Relaxed structures: P4/mbm Hf3Ge2(100) on P4/mbm Hf3Si2(100)

1 cell of Hf3Ge2(100) on 1 of Hf3Si2(100), with [001] along [001]; the film is strained by −1.1% and −1.4% in the plane and +1.0% along its normal. The learned potential PET-MAD placed the film on the substrate, for up to three pairs of terminations. DFT then relaxed up to 6 Å on each side of the interface, with the rest of the substrate held and the rest of the film rigid, and the same atoms of each slab alone.

The interface (8 Ge, 24 Hf and 8 Si atoms), relaxed in r2SCAN+rVV10:
40
Lattice="3.6444 0 0 0 6.9865 0 0 0 40.32" pbc="T T F"
Hf 3.643 0.05 6.585
Si 3.644 2.673 7.333
Hf 1.821 4.725 7.72
Hf 1.822 1.208 8.761
Si 0 6.121 9.109
Hf 3.643 3.501 9.971
Si 0.001 0.863 10.841
Hf 1.822 5.775 11.187
Hf 1.822 2.283 12.245
Si 0 4.357 12.591
Hf 0 0 13.456
Si 0 2.629 14.32
Hf 1.822 4.708 14.664
Hf 1.822 1.207 15.737
Si 0 6.117 16.089
Hf 0 3.496 16.956
Si 0 0.872 17.821
Hf 1.822 5.78 18.168
Hf 1.822 2.285 19.231
Si 0 4.378 19.575
Hf 0 6.975 20.448
Ge 0 2.596 21.364
Hf 1.822 4.697 21.659
Hf 1.822 1.207 22.815
Ge 0 6.086 23.1
Hf 0 3.501 24.021
Ge 0 0.923 24.958
Hf 1.822 5.799 25.238
Hf 1.822 2.311 26.399
Ge 0 4.411 26.666
Hf 0.002 0.008 27.602
Ge 0 2.593 28.54
Hf 1.822 4.698 28.807
Hf 1.822 1.197 30.001
Ge 3.644 6.086 30.254
Hf 3.642 3.494 31.134
Ge 3.643 0.902 32.189
Hf 1.82 5.751 32.388
Hf 1.819 2.473 33.385
Ge 3.642 4.352 33.81

The strained slab of P4/mbm Hf3Ge2(100) alone (8 Ge and 12 Hf atoms), relaxed in r2SCAN+rVV10:
20
Lattice="3.6444 0 0 0 6.9865 0 0 0 26.88" pbc="T T F"
Hf 0 0.006 6.826
Ge 0 2.639 7.563
Hf 1.823 4.666 7.902
Hf 1.823 1.222 9.045
Ge 0.001 6.082 9.341
Hf 0.001 3.511 10.286
Ge 0.001 0.922 11.21
Hf 1.823 5.79 11.477
Hf 1.823 2.306 12.653
Ge 0.001 4.405 12.921
Hf 0.003 0.003 13.857
Ge 0.001 2.587 14.795
Hf 1.823 4.693 15.061
Hf 1.823 1.192 16.255
Ge 0.001 6.081 16.508
Hf 3.642 3.489 17.388
Ge 3.644 0.897 18.443
Hf 1.821 5.745 18.642
Hf 1.82 2.467 19.639
Ge 3.643 4.347 20.064

The interface (8 Ge, 24 Hf and 8 Si atoms), relaxed in r2SCAN+rVV10:
40
Lattice="3.6444 0 0 0 6.9865 0 0 0 40.32" pbc="T T F"
Si 0.001 2.727 6.585
Hf 1.821 4.595 6.991
Hf 1.821 1.242 7.903
Si 0 6.122 8.236
Hf 3.643 3.494 9.188
Si 0 0.864 9.979
Hf 1.822 5.783 10.346
Hf 1.822 2.263 11.425
Si 0 4.357 11.761
Hf 0 0 12.625
Si 0 2.629 13.489
Hf 1.822 4.703 13.835
Hf 1.822 1.211 14.918
Si 0 6.117 15.259
Hf 0 3.492 16.13
Si 0 0.867 16.991
Hf 1.822 5.777 17.334
Hf 1.822 2.281 18.395
Si 0 4.375 18.744
Hf 0 6.969 19.627
Ge 0 2.592 20.535
Hf 1.822 4.691 20.826
Hf 1.823 1.202 21.983
Ge 0 6.079 22.273
Hf 0 3.495 23.195
Ge 0 0.922 24.131
Hf 1.822 5.807 24.418
Hf 1.822 2.308 25.569
Ge 3.644 4.411 25.838
Hf 0.002 0.009 26.774
Ge 0 2.593 27.712
Hf 1.822 4.699 27.978
Hf 1.821 1.203 29.14
Ge 0 6.088 29.413
Hf 3.641 3.507 30.34
Ge 3.643 0.934 31.271
Hf 1.821 5.8 31.575
Hf 1.821 2.334 32.713
Ge 3.642 4.361 33.042
Hf 3.641 6.977 33.812

The strained slab of P4/mbm Hf3Ge2(100) alone (8 Ge and 12 Hf atoms), relaxed in r2SCAN+rVV10:
20
Lattice="3.6444 0 0 0 6.9865 0 0 0 26.88" pbc="T T F"
Ge 0.001 2.612 6.769
Hf 1.823 4.467 7.255
Hf 1.824 1.242 8.22
Ge 0.001 6.076 8.431
Hf 0.001 3.489 9.496
Ge 0.002 0.897 10.373
Hf 1.823 5.794 10.63
Hf 1.824 2.281 11.827
Ge 0.001 4.405 12.088
Hf 0.004 0.002 13.024
Ge 0.001 2.587 13.962
Hf 1.823 4.692 14.229
Hf 1.823 1.196 15.39
Ge 0.002 6.081 15.663
Hf 3.643 3.501 16.59
Ge 0 0.927 17.521
Hf 1.823 5.793 17.825
Hf 1.822 2.327 18.963
Ge 3.643 4.354 19.292
Hf 3.643 6.971 20.062

The interface (8 Ge, 24 Hf and 8 Si atoms), relaxed in r2SCAN+rVV10:
40
Lattice="3.6444 0 0 0 6.9865 0 0 0 40.32" pbc="T T F"
Si 0.001 2.727 6.553
Hf 1.821 4.595 6.958
Hf 1.821 1.242 7.871
Si 0 6.122 8.204
Hf 3.643 3.494 9.155
Si 0 0.864 9.947
Hf 1.822 5.783 10.313
Hf 1.822 2.263 11.392
Si 0 4.357 11.728
Hf 0 0 12.592
Si 0 2.629 13.456
Hf 1.822 4.703 13.803
Hf 1.822 1.216 14.89
Si 0 6.127 15.224
Hf 0 3.496 16.1
Si 0 0.902 16.957
Hf 1.822 5.785 17.293
Hf 1.822 2.305 18.519
Si 3.644 4.307 18.763
Hf 3.644 0.012 19.473
Hf 1.822 4.974 20.599
Ge 1.821 0.671 21.374
Hf 3.644 2.693 21.469
Hf 3.644 6.197 22.853
Ge 1.821 4.037 23.114
Hf 1.821 1.498 24.063
Ge 1.821 5.898 24.992
Hf 3.644 3.795 25.258
Hf 3.643 0.309 26.434
Ge 1.821 2.409 26.702
Hf 1.823 4.992 27.638
Ge 1.821 0.591 28.576
Hf 3.643 2.696 28.843
Hf 3.643 6.182 30.037
Ge 1.821 4.084 30.29
Hf 1.819 1.492 31.17
Ge 1.82 5.886 32.225
Hf 3.641 3.749 32.423
Hf 3.64 0.471 33.421
Ge 1.819 2.35 33.846
